Relaxed point defects in La2C2S (C2/c)

Each is one defect in a periodic cell, named by the atoms that it adds and removes. Nearby atoms may have rearranged, and its site needn't be the most stable one. Unless it was free, the lattice is the bulk crystal's, which may come from another functional.

One interstitial He atom (C20HeLa20S10), relaxed in r2SCAN with the lattice free:
51
Lattice="7.303 6.2124 0.0245 -5.5349 6.2304 -6.9415 -1.7815 8.2809 6.8878" pbc="T T T"
C -2.377 8.96 -6.73
La -3.875 7.122 -5.933
S 1.324 11.275 -5.233
La -0.788 13.332 -4.555
La -0.776 9.206 -4.54
C -2.284 6.896 -3.744
C -2.288 11.025 -3.74
C -3.267 7.623 -3.286
C 4.046 9.708 -3.263
C -3.265 11.768 -3.293
La -4.776 9.449 -2.479
La 2.523 11.524 -2.486
La 2.545 7.383 -2.449
S 0.463 5.308 -1.828
S 0.443 9.455 -1.769
S 0.427 13.588 -1.775
S 0.431 17.736 -1.788
La -1.673 3.179 -1.124
La -1.712 7.461 -1.104
La -1.68 11.535 -1.096
La -1.67 15.672 -1.087
C 4.127 7.62 -0.26
C -3.187 9.722 -0.291
C 4.019 11.885 -0.263
C -3.172 13.85 -0.301
C -4.145 13.101 0.148
C 3.167 6.854 0.2
C -4.15 8.958 0.161
C 3.161 11.026 0.192
He -0.977 5.069 0.338
La 1.691 5.04 1.009
La 1.667 9.17 0.992
La 1.65 13.357 0.994
La 1.663 17.484 0.979
S -0.438 2.912 1.721
S -0.448 7.187 1.712
S -0.446 11.274 1.673
S -0.454 15.431 1.667
La -2.552 13.349 2.336
La -2.567 9.2 2.356
La 4.709 11.257 2.447
C -4.066 11.027 3.147
C 3.247 8.938 3.187
C 3.219 13.068 3.205
C 2.291 9.701 3.647
C 2.27 13.852 3.645
La 0.776 11.525 4.44
La 0.779 7.381 4.45
S -1.343 9.435 5.123
La 3.848 13.586 5.84
C 2.345 11.761 6.648
